Relaxed structures from a DFT study of Zr(OMe)4 adsorbed on hydroxylated α-Al2O3(0001), with 15.3 bridging OH per nm²

They can include metastable forms and reference structures, such as a clean host or a free molecule. Learned potentials proposed many of the starting structures, and made any amorphous part.

The free adsorbate (C4H12O4Zr), relaxed in r2SCAN+rVV10:
21
C4H12O4Zr
Zr -0.001 0 0.001
C -1.748 -0.389 2.804
O -1.016 -0.226 1.631
H -2.66 -0.965 2.614
H -1.158 -0.92 3.558
H -2.037 0.583 3.218
C -1.552 -1.553 -2.499
O -0.904 -0.905 -1.451
H -1.849 -0.836 -3.272
H -0.895 -2.299 -2.958
H -2.452 -2.063 -2.141
C 3.036 -1.298 0.398
O 1.765 -0.754 0.231
H 3.807 -0.543 0.212
H 3.195 -2.129 -0.296
H 3.164 -1.674 1.418
C 0.265 3.24 -0.703
O 0.152 1.883 -0.409
H 1.316 3.548 -0.71
H -0.163 3.459 -1.687
H -0.264 3.842 0.043

A slab (Al49C4H33O88Zr), relaxed in r2SCAN+rVV10 with the first 35 atoms held:
175
Lattice="12.5758 0 0 -6.2879 10.891 0 0 0 31" pbc="T T F"
Al 0.001 0 5
Al 8.085 1.556 5
Al 3.594 3.112 5
Al -0.897 4.668 5
Al 7.187 6.224 5
Al 2.696 7.78 5
Al -1.796 9.335 5
O 11.002 0.59 5.137
O 1.299 1.069 5.137
O 3.871 1.453 5.137
O 6.511 2.146 5.137
O 9.383 2.625 5.137
O -0.621 3.009 5.137
O 2.019 3.702 5.137
O 4.892 4.181 5.137
O 7.464 4.565 5.137
O -2.472 5.258 5.137
O 0.401 5.737 5.137
O 2.972 6.121 5.137
O 5.612 6.814 5.137
O -4.091 7.293 5.137
O -1.519 7.677 5.137
O 1.121 8.369 5.137
O 3.994 8.848 5.137
O 6.565 9.233 5.137
O -3.37 9.925 5.137
O -0.498 10.404 5.137
O 2.074 10.789 5.137
Al 5.391 1.038 6.002
Al 0.899 2.594 6.002
Al 8.984 4.149 6.002
Al 4.492 5.705 6.002
Al 0.001 7.261 6.002
Al -4.49 8.817 6.002
Al 3.594 10.373 6.002
Al 2.694 0.521 6.276
Al 10.779 2.076 6.283
Al 6.29 3.63 6.28
Al 1.796 5.189 6.281
Al -2.694 6.739 6.282
Al 5.39 8.298 6.282
Al 0.901 9.854 6.281
O 4.277 0.063 7.272
O 6.791 0.555 7.279
O 9.601 0.932 7.284
O -0.219 1.624 7.277
O 2.294 2.118 7.269
O 5.108 2.488 7.27
O 7.872 3.175 7.281
O 10.381 3.673 7.279
O 0.611 4.049 7.278
O 3.375 4.737 7.275
O 5.892 5.225 7.278
O 8.698 5.598 7.282
O -1.116 6.292 7.286
O 1.399 6.787 7.28
O 4.211 7.158 7.279
O 6.973 7.84 7.287
O -3.094 8.335 7.282
O -0.284 8.713 7.282
O 2.482 9.402 7.284
O 4.998 9.891 7.283
O -4.778 10.263 7.276
Al -0.001 0.004 8.145
Al 3.592 3.115 8.139
Al -1.795 9.337 8.138
Al 8.09 1.554 8.157
Al -0.903 4.669 8.162
Al 7.187 6.212 8.154
Al 2.699 7.782 8.157
Al 5.397 1.041 8.6
Al 0.884 2.608 8.606
Al 8.986 4.142 8.618
Al 4.488 5.706 8.609
Al 0 7.264 8.619
Al -4.493 8.798 8.605
Al 3.597 10.376 8.625
O 1.113 0.958 9.433
O 3.858 1.675 9.419
O 4.698 4.069 9.442
O -3.195 9.834 9.447
O 8.366 0.121 9.478
O 11.196 0.472 9.477
O 6.703 2.028 9.451
O 9.203 2.523 9.484
O -0.622 3.239 9.462
O 2.201 3.594 9.461
O 7.459 4.763 9.481
O -2.29 5.148 9.477
O 0.223 5.636 9.469
O 2.976 6.357 9.46
O 5.8 6.691 9.469
O 8.296 7.166 9.482
O -1.534 7.906 9.469
O 1.302 8.268 9.476
O 3.819 8.747 9.478
O 6.588 9.437 9.493
O -0.697 10.304 9.472
Al 2.695 0.562 10.283
Al 10.795 2.084 10.44
Al 6.247 3.584 10.405
Al 1.817 5.209 10.393
Al -2.687 6.734 10.403
Al 5.402 8.274 10.41
Al 0.896 9.859 10.41
Al 8.072 1.58 10.726
Al 3.576 3.15 10.714
Al -0.864 4.675 10.738
Al 7.151 6.173 10.718
Al 2.679 7.818 10.733
Al -1.824 9.347 10.697
Al 6.281 10.886 10.714
O -0.384 1.52 11.531
O 5.08 2.647 11.498
O -3.042 8.279 11.55
O 4.05 0.021 11.616
O 6.904 0.462 11.585
H 4.842 0.597 11.621
O 9.589 1.129 11.615
O 2.466 1.986 11.619
H 1.57 2.375 11.644
O 0.684 4.207 11.557
O 3.178 4.67 11.607
O 5.997 5.079 11.576
H 3.952 5.256 11.644
O 8.712 5.709 11.616
O -1.332 6.208 11.613
O 1.547 6.687 11.606
O 4.215 7.327 11.577
O -0.31 8.896 11.576
O 2.262 9.332 11.639
H -4.351 9.635 11.611
O 5.205 9.741 11.631
O -4.699 10.541 11.646
O 7.602 3.067 11.653
O -1.942 3.55 11.669
H 8.189 3.826 11.719
H -0.605 6.847 11.686
O 6.758 7.662 11.675
H 7.607 8.114 11.745
H 2.99 9.973 11.692
H 9.828 4.061 11.787
H 1.91 6.396 12.445
H 7.192 0.241 12.473
H 9.745 1.511 12.481
H -0.097 1.655 12.463
H 5.064 2.405 12.451
H 0.788 4.384 12.493
H 6.19 4.787 12.468
H 8.856 6.087 12.488
H 4.377 7.575 12.487
H -3.002 8.479 12.529
H -0.176 9.096 12.502
H 5.578 9.501 12.482
Zr 2.735 0.591 13.576
O 0.898 1.521 13.766
O 4.465 1.662 13.792
O -3.298 9.424 13.797
H -0.748 2.365 14.658
H 5.98 2.711 14.696
H -3.098 7.626 14.777
C 0.173 1.831 14.928
C 5.035 2.213 14.951
C -3.231 8.694 14.997
H 4.374 2.954 15.418
O 2.688 0.584 15.529
H -0.108 0.93 15.488
H 0.75 2.472 15.605
H -4.143 8.807 15.594
H -2.386 9.014 15.619
H 5.249 1.44 15.697
C 2.666 0.627 16.913
H 1.65 0.799 17.29
H 3.305 1.433 17.297
H -3.263 10.574 17.345

A slab (Al49C4H33O88Zr), relaxed in r2SCAN+rVV10 with the first 35 atoms held:
175
Lattice="12.5758 0 0 -6.2879 10.891 0 0 0 31" pbc="T T F"
Al 0.001 0 5
Al 8.085 1.556 5
Al 3.594 3.112 5
Al -0.897 4.668 5
Al 7.187 6.224 5
Al 2.696 7.78 5
Al -1.796 9.335 5
O 11.002 0.59 5.137
O 1.299 1.069 5.137
O 3.871 1.453 5.137
O 6.511 2.146 5.137
O 9.383 2.625 5.137
O -0.621 3.009 5.137
O 2.019 3.702 5.137
O 4.892 4.181 5.137
O 7.464 4.565 5.137
O -2.472 5.258 5.137
O 0.401 5.737 5.137
O 2.972 6.121 5.137
O 5.612 6.814 5.137
O -4.091 7.293 5.137
O -1.519 7.677 5.137
O 1.121 8.369 5.137
O 3.994 8.848 5.137
O 6.565 9.233 5.137
O -3.37 9.925 5.137
O -0.498 10.404 5.137
O 2.074 10.789 5.137
Al 5.391 1.038 6.002
Al 0.899 2.594 6.002
Al 8.984 4.149 6.002
Al 4.492 5.705 6.002
Al 0.001 7.261 6.002
Al -4.49 8.817 6.002
Al 3.594 10.373 6.002
Al 2.699 0.521 6.279
Al 10.779 2.078 6.278
Al 6.289 3.632 6.283
Al 1.798 5.186 6.284
Al -2.694 6.741 6.283
Al 5.39 8.295 6.279
Al 0.897 9.854 6.281
O 4.272 0.066 7.28
O 6.787 0.558 7.276
O 9.596 0.932 7.281
O -0.215 1.624 7.269
O 2.3 2.119 7.275
O 5.108 2.491 7.278
O 7.87 3.177 7.283
O 10.383 3.667 7.283
O 0.612 4.044 7.28
O 3.381 4.74 7.281
O 5.893 5.229 7.279
O 8.702 5.598 7.281
O -1.116 6.286 7.285
O 1.398 6.78 7.283
O 4.207 7.163 7.285
O 6.971 7.842 7.281
O -3.094 8.34 7.281
O -0.285 8.71 7.278
O 2.48 9.399 7.283
O 4.989 9.893 7.27
O -4.773 10.264 7.268
Al 0.004 0.001 8.1
Al -1.796 9.336 8.15
Al 8.078 1.554 8.155
Al 3.6 3.118 8.161
Al -0.897 4.663 8.162
Al 7.19 6.218 8.159
Al 2.692 7.776 8.157
Al 5.386 1.046 8.613
Al 0.914 2.602 8.61
Al 8.979 4.148 8.618
Al 4.492 5.706 8.618
Al -0.009 7.255 8.616
Al -4.49 8.808 8.612
Al 3.584 10.379 8.602
O 11.202 0.484 9.447
O 1.133 0.95 9.433
O 2.214 3.614 9.448
O 6.55 9.449 9.441
O 8.352 0.11 9.462
O 3.876 1.685 9.46
O 6.703 2.033 9.467
O 9.202 2.509 9.47
O -0.612 3.213 9.475
O 4.713 4.08 9.472
O 7.464 4.788 9.473
O -2.287 5.132 9.482
O 0.21 5.626 9.476
O 2.982 6.362 9.48
O 5.791 6.705 9.474
O 8.297 7.179 9.463
O -1.531 7.899 9.463
O 1.302 8.257 9.466
O 3.806 8.774 9.494
O -3.208 9.818 9.487
O -0.694 10.296 9.452
Al 2.727 0.545 10.428
Al 10.781 2.062 10.374
Al 6.297 3.627 10.402
Al 1.803 5.188 10.396
Al -2.701 6.742 10.399
Al 5.381 8.292 10.392
Al 0.867 9.848 10.378
Al 0.054 0 10.601
Al 8.081 1.564 10.731
Al 3.574 3.133 10.742
Al -0.92 4.676 10.746
Al 7.163 6.259 10.74
Al 2.661 7.813 10.736
Al -1.822 9.358 10.718
O 9.643 1.027 11.542
O 2.428 2.005 11.519
O 6.756 7.813 11.535
O 6.926 0.45 11.59
O -0.335 1.482 11.639
H 0.378 2.152 11.614
O 5.123 2.659 11.565
O 7.681 3.083 11.633
O 10.551 3.501 11.61
O 0.629 4.201 11.566
O 3.171 4.659 11.636
O 6.044 5.113 11.619
O 8.701 5.775 11.584
O -1.338 6.203 11.636
O 1.541 6.668 11.609
O 4.193 7.424 11.625
O -2.968 8.25 11.603
O -0.299 8.864 11.555
H 4.4 10.406 11.625
O -2.211 10.868 11.616
H 4.801 0.62 11.67
H 8.43 3.7 11.662
H 3.933 5.26 11.683
H -0.583 6.816 11.668
O 2.187 9.308 11.656
H -4.559 9.538 11.696
O 5.229 9.902 11.701
H 2.783 10.059 11.745
O -4.803 10.483 11.674
H 1.917 6.389 12.447
H 7.204 0.212 12.477
H 9.92 1.099 12.498
H 2.239 1.827 12.467
H 5.261 2.856 12.491
H -1.735 3.213 12.48
H 0.821 4.36 12.49
H 6.41 4.825 12.458
H 8.893 6.017 12.489
H 4.343 7.802 12.494
H -2.617 8.01 12.464
H 6.667 8.102 12.476
H -0.104 9.093 12.463
Zr 0.039 0.063 13.651
O 10.684 0.752 13.859
O 1.436 1.502 13.874
O 6.641 8.925 13.866
H -4.273 7.736 14.136
H 9.107 1.753 14.718
C 7.54 8.271 14.722
H 3.244 1.527 14.866
C 2.236 1.954 14.937
H 2.328 3.046 14.899
C 9.919 1.069 14.997
H 7.022 7.533 15.347
H 9.468 0.172 15.438
H -4.516 8.97 15.386
O 0.099 0.046 15.636
H 10.531 1.553 15.765
H 1.8 1.664 15.897
H 5.282 9.266 16.189
C 5.825 10.12 16.619
H 5.121 10.687 17.24
H 6.603 9.72 17.281

A slab (Al49H21O84), relaxed in r2SCAN+rVV10 with the first 35 atoms held:
154
Lattice="12.5758 0 0 -6.2879 10.891 0 0 0 24" pbc="T T F"
Al 0.001 0 5
Al 8.085 1.556 5
Al 3.594 3.112 5
Al -0.897 4.668 5
Al 7.187 6.224 5
Al 2.696 7.78 5
Al -1.796 9.335 5
O 11.002 0.59 5.137
O 1.299 1.069 5.137
O 3.871 1.453 5.137
O 6.511 2.146 5.137
O 9.383 2.625 5.137
O -0.621 3.009 5.137
O 2.019 3.702 5.137
O 4.892 4.181 5.137
O 7.464 4.565 5.137
O -2.472 5.258 5.137
O 0.401 5.737 5.137
O 2.972 6.121 5.137
O 5.612 6.814 5.137
O -4.091 7.293 5.137
O -1.519 7.677 5.137
O 1.121 8.369 5.137
O 3.994 8.848 5.137
O 6.565 9.233 5.137
O -3.37 9.925 5.137
O -0.498 10.404 5.137
O 2.074 10.789 5.137
Al 5.391 1.038 6.002
Al 0.899 2.594 6.002
Al 8.984 4.149 6.002
Al 4.492 5.705 6.002
Al 0.001 7.261 6.002
Al -4.49 8.817 6.002
Al 3.594 10.373 6.002
Al 2.695 0.519 6.282
Al 10.78 2.075 6.28
Al 6.287 3.629 6.28
Al 1.798 5.187 6.281
Al -2.693 6.743 6.28
Al 5.391 8.299 6.281
Al 0.899 9.854 6.28
O 4.274 0.062 7.279
O 6.789 0.557 7.277
O 9.596 0.936 7.283
O -0.22 1.621 7.279
O 2.294 2.114 7.276
O 5.104 2.487 7.277
O 7.867 3.178 7.281
O 10.38 3.671 7.28
O 0.611 4.045 7.274
O 3.379 4.736 7.276
O 5.893 5.226 7.279
O 8.699 5.599 7.282
O -1.113 6.288 7.28
O 1.403 6.786 7.278
O 4.213 7.159 7.278
O 6.973 7.843 7.285
O -3.092 8.335 7.28
O -0.282 8.712 7.277
O 2.481 9.405 7.283
O 4.994 9.897 7.282
O -4.775 10.265 7.279
Al 0.004 0.002 8.15
Al 8.079 1.555 8.148
Al 7.187 6.22 8.149
Al 3.59 3.111 8.156
Al -0.896 4.667 8.152
Al 2.702 7.783 8.151
Al -1.794 9.333 8.151
Al 5.375 1.035 8.613
Al 0.897 2.593 8.61
Al 8.981 4.152 8.607
Al 4.491 5.704 8.607
Al 0.008 7.264 8.609
Al -4.49 8.813 8.615
Al 3.592 10.38 8.615
O 2.201 3.605 9.447
O 8.365 0.129 9.474
O 11.175 0.483 9.485
O 1.094 0.957 9.46
O 3.858 1.671 9.459
O 6.688 2.031 9.462
O 9.187 2.532 9.476
O -0.619 3.23 9.464
O 4.696 4.072 9.456
O 7.461 4.777 9.478
O -2.283 5.141 9.47
O 0.228 5.632 9.46
O 2.982 6.358 9.457
O 5.803 6.699 9.465
O 8.309 7.173 9.478
O -1.512 7.899 9.458
O 1.31 8.264 9.469
O 3.814 8.751 9.469
O 6.565 9.448 9.471
O -3.192 9.806 9.471
O -0.684 10.297 9.461
Al 2.686 0.522 10.411
Al 10.77 2.095 10.395
Al 6.245 3.613 10.381
Al 1.827 5.203 10.379
Al -2.662 6.733 10.367
Al 5.396 8.289 10.389
Al 0.895 9.857 10.392
Al 12.558 0.004 10.716
Al 8.052 1.581 10.715
Al 3.54 3.111 10.738
Al -0.85 4.664 10.728
Al 7.171 6.228 10.714
Al 2.68 7.814 10.724
Al -1.825 9.358 10.721
O 5.082 2.635 11.545
O 6.936 0.447 11.61
O 9.578 1.174 11.635
O -0.389 1.56 11.573
O 2.425 1.988 11.6
H 1.517 2.331 11.62
O 7.589 3.08 11.649
O 0.691 4.219 11.555
O 3.19 4.666 11.61
O 6.017 5.114 11.585
H 3.964 5.253 11.62
O 8.716 5.696 11.608
O -1.303 6.192 11.612
O 1.56 6.68 11.605
O 4.22 7.332 11.569
O 6.785 7.744 11.634
O -2.937 8.186 11.604
O -0.283 8.88 11.569
O 2.273 9.33 11.633
O 5.157 9.768 11.631
O -4.779 10.438 11.596
O -2.238 10.865 11.615
H 4.772 0.618 11.681
O -1.954 3.557 11.659
H 8.181 3.84 11.693
H 9.827 4.097 11.748
H -0.558 6.816 11.651
H 7.53 8.369 11.664
H 3.024 9.944 11.683
H 7.343 0.168 12.433
H 9.627 1.684 12.447
H 1.955 6.38 12.427
H -2.521 7.929 12.431
H 5.596 9.457 12.428
H -4.546 10.842 12.436
H -0.693 1.564 12.48
H 5.229 2.798 12.476
H 0.8 4.452 12.476
H 6.289 4.859 12.467
H 8.834 6.096 12.473
H 4.374 7.602 12.474
H -0.123 9.153 12.473
